Relaxed structures: Nb4SiBi2

The outermost plane of Nb on both faces of a (100) film of Nb4SiBi2 was replaced by Ti, V or Ta. The film has 28 atoms in its cell. They relaxed, at the in-plane lattice that an earlier step gave it.

A (100) film of Nb4SiBi2, about 10 Å thick (on the ordered crystal's own axes), relaxed in PBEsol:
28
Lattice="10.5153 0 0 0 4.9185 0 0 0 22.4724" pbc="T T F"
Nb 4.501 0 6.654
Nb 6.014 2.459 6.654
Bi 1.633 0 6.924
Bi 8.882 2.459 6.924
Nb 7.267 0 7.692
Nb 3.249 2.459 7.692
Si 5.258 1.23 8.735
Si 5.258 3.689 8.735
Nb 3.131 0 9.53
Nb 7.384 2.459 9.53
Bi 9.125 0 9.939
Bi 1.391 2.459 9.939
Nb 6.191 0 10.774
Nb 4.324 2.459 10.774
Nb 0.933 0 11.698
Nb 9.582 2.459 11.698
Bi 3.867 0 12.533
Bi 6.648 2.459 12.533
Nb 8.389 0 12.943
Nb 2.127 2.459 12.943
Si 0 1.23 13.737
Si 0 3.689 13.737
Nb 2.009 0 14.781
Nb 8.506 2.459 14.781
Bi 6.891 0 15.548
Bi 3.625 2.459 15.548
Nb 9.759 0 15.819
Nb 0.756 2.459 15.819

A (100) film of Nb4SiBi2, about 10 Å thick (on the ordered crystal's own axes), relaxed in r2SCAN:
28
Lattice="10.5153 0 0 0 4.9185 0 0 0 22.4724" pbc="T T F"
Nb 4.492 0 6.579
Nb 6.024 2.459 6.579
Bi 1.626 0 6.831
Bi 8.889 2.459 6.831
Nb 7.281 0 7.633
Nb 3.235 2.459 7.633
Si 5.258 1.23 8.67
Si 5.258 3.689 8.67
Nb 3.132 0 9.476
Nb 7.383 2.459 9.476
Bi 9.112 0 9.95
Bi 1.403 2.459 9.95
Nb 6.178 0 10.733
Nb 4.338 2.459 10.733
Nb 0.92 0 11.74
Nb 9.595 2.459 11.74
Bi 3.855 0 12.522
Bi 6.661 2.459 12.522
Nb 8.39 0 12.997
Nb 2.126 2.459 12.997
Si 0 1.23 13.802
Si 0 3.689 13.802
Nb 2.023 0 14.84
Nb 8.492 2.459 14.84
Bi 6.884 0 15.641
Bi 3.632 2.459 15.641
Nb 9.749 0 15.893
Nb 0.766 2.459 15.893

A (100) film of Nb4SiBi2, about 10 Å thick (on the ordered crystal's own axes), with Ti for the outermost Nb, relaxed in PBEsol:
28
Lattice="10.5153 0 0 0 4.9185 0 0 0 22.1627" pbc="T T F"
Ti 4.555 0 6.518
Ti 5.96 2.459 6.518
Bi 1.747 0 6.744
Bi 8.769 2.459 6.744
Nb 7.254 0 7.547
Nb 3.261 2.459 7.547
Si 5.258 1.23 8.575
Si 5.258 3.689 8.575
Nb 3.144 0 9.403
Nb 7.371 2.459 9.403
Bi 9.13 0 9.757
Bi 1.385 2.459 9.757
Nb 6.192 0 10.644
Nb 4.323 2.459 10.644
Nb 0.935 0 11.519
Nb 9.581 2.459 11.519
Bi 3.873 0 12.406
Bi 6.643 2.459 12.406
Nb 8.402 0 12.759
Nb 2.113 2.459 12.759
Si 0 1.23 13.588
Si 0 3.689 13.588
Nb 1.996 0 14.616
Nb 8.519 2.459 14.616
Bi 7.004 0 15.418
Bi 3.511 2.459 15.418
Ti 9.813 0 15.645
Ti 0.703 2.459 15.645

A (100) film of Nb4SiBi2, about 10 Å thick (on the ordered crystal's own axes), with Ti for the outermost Nb, relaxed in r2SCAN:
28
Lattice="10.5153 0 0 0 4.9185 0 0 0 22.1627" pbc="T T F"
Ti 4.556 0 6.445
Ti 5.96 2.459 6.445
Bi 1.745 0 6.646
Bi 8.77 2.459 6.646
Nb 7.266 0 7.482
Nb 3.249 2.459 7.482
Si 5.258 1.23 8.516
Si 5.258 3.689 8.516
Nb 3.143 0 9.346
Nb 7.372 2.459 9.346
Bi 9.109 0 9.773
Bi 1.407 2.459 9.773
Nb 6.179 0 10.607
Nb 4.337 2.459 10.607
Nb 0.921 0 11.555
Nb 9.595 2.459 11.555
Bi 3.851 0 12.39
Bi 6.664 2.459 12.39
Nb 8.401 0 12.816
Nb 2.115 2.459 12.816
Si 0 1.23 13.647
Si 0 3.689 13.647
Nb 2.009 0 14.68
Nb 8.507 2.459 14.68
Bi 7.003 0 15.517
Bi 3.512 2.459 15.517
Ti 9.813 0 15.718
Ti 0.702 2.459 15.718

A (100) film of Nb4SiBi2, about 10 Å thick (on the ordered crystal's own axes), with V for the outermost Nb, spin-polarized, relaxed in PBEsol:
28
Lattice="10.5153 0 0 0 4.9185 0 0 0 22.1627" pbc="T T F"
Bi 1.884 0 6.667
V 4.646 0 6.664
V 5.87 2.459 6.664
Bi 8.631 2.459 6.667
Nb 7.21 0 7.542
Nb 3.305 2.459 7.542
Si 5.258 1.23 8.638
Si 5.258 3.689 8.638
Nb 3.143 0 9.403
Nb 7.372 2.459 9.403
Bi 9.124 0 9.738
Bi 1.391 2.459 9.738
Nb 6.202 0 10.667
Nb 4.313 2.459 10.667
Nb 0.945 0 11.496
Nb 9.571 2.459 11.496
Bi 3.867 0 12.424
Bi 6.649 2.459 12.424
Nb 8.401 0 12.759
Nb 2.115 2.459 12.759
Si 0 1.23 13.525
Si 0 3.689 13.525
Nb 1.952 0 14.621
Nb 8.563 2.459 14.621
Bi 7.142 0 15.496
V 9.903 0 15.499
V 0.612 2.459 15.499
Bi 3.373 2.459 15.496

A (100) film of Nb4SiBi2, about 10 Å thick (on the ordered crystal's own axes), with V for the outermost Nb, spin-polarized, relaxed in r2SCAN (doubtful):
28
Lattice="10.5153 0 0 0 4.9185 0 0 0 22.1627" pbc="T T F"
V 4.703 0 6.489
V 5.812 2.459 6.489
Bi 1.917 0 6.56
Bi 8.598 2.459 6.56
Nb 7.272 0 7.503
Nb 3.243 2.459 7.503
Si 5.258 1.23 8.536
Si 5.258 3.689 8.536
Nb 3.154 0 9.365
Nb 7.361 2.459 9.365
Bi 9.102 0 9.759
Bi 1.414 2.459 9.759
Nb 6.173 0 10.629
Nb 4.342 2.459 10.629
Nb 0.915 0 11.534
Nb 9.6 2.459 11.534
Bi 3.844 0 12.404
Bi 6.672 2.459 12.404
Nb 8.412 0 12.798
Nb 2.103 2.459 12.798
Si 0 1.23 13.627
Si 0 3.689 13.627
Nb 2.014 0 14.659
Nb 8.501 2.459 14.659
Bi 7.175 0 15.602
Bi 3.341 2.459 15.602
V 9.961 0 15.674
V 0.554 2.459 15.674

A (100) film of Nb4SiBi2, about 10 Å thick (on the ordered crystal's own axes), with Ta for the outermost Nb, relaxed in PBEsol:
28
Lattice="10.5153 0 0 0 4.9185 0 0 0 22.1627" pbc="T T F"
Ta 4.514 0 6.518
Ta 6.002 2.459 6.518
Bi 1.643 0 6.741
Bi 8.872 2.459 6.741
Nb 7.249 0 7.53
Nb 3.267 2.459 7.53
Si 5.258 1.23 8.606
Si 5.258 3.689 8.606
Nb 3.132 0 9.369
Nb 7.384 2.459 9.369
Bi 9.124 0 9.772
Bi 1.391 2.459 9.772
Nb 6.194 0 10.632
Nb 4.321 2.459 10.632
Nb 0.937 0 11.531
Nb 9.579 2.459 11.531
Bi 3.866 0 12.391
Bi 6.649 2.459 12.391
Nb 8.389 0 12.794
Nb 2.126 2.459 12.794
Si 0 1.23 13.557
Si 0 3.689 13.557
Nb 1.991 0 14.633
Nb 8.524 2.459 14.633
Bi 6.901 0 15.422
Bi 3.614 2.459 15.422
Ta 9.771 0 15.644
Ta 0.744 2.459 15.644

A (100) film of Nb4SiBi2, about 10 Å thick (on the ordered crystal's own axes), with Ta for the outermost Nb, relaxed in r2SCAN:
28
Lattice="10.5153 0 0 0 4.9185 0 0 0 22.1627" pbc="T T F"
Ta 4.508 0 6.451
Ta 6.008 2.459 6.451
Bi 1.643 0 6.644
Bi 8.872 2.459 6.644
Nb 7.261 0 7.47
Nb 3.255 2.459 7.47
Si 5.258 1.23 8.543
Si 5.258 3.689 8.543
Nb 3.134 0 9.318
Nb 7.381 2.459 9.318
Bi 9.11 0 9.782
Bi 1.405 2.459 9.782
Nb 6.18 0 10.593
Nb 4.335 2.459 10.593
Nb 0.922 0 11.57
Nb 9.593 2.459 11.57
Bi 3.853 0 12.381
Bi 6.663 2.459 12.381
Nb 8.392 0 12.845
Nb 2.123 2.459 12.845
Si 0 1.23 13.62
Si 0 3.689 13.62
Nb 2.003 0 14.692
Nb 8.512 2.459 14.692
Bi 6.901 0 15.518
Bi 3.615 2.459 15.518
Ta 9.765 0 15.712
Ta 0.75 2.459 15.712
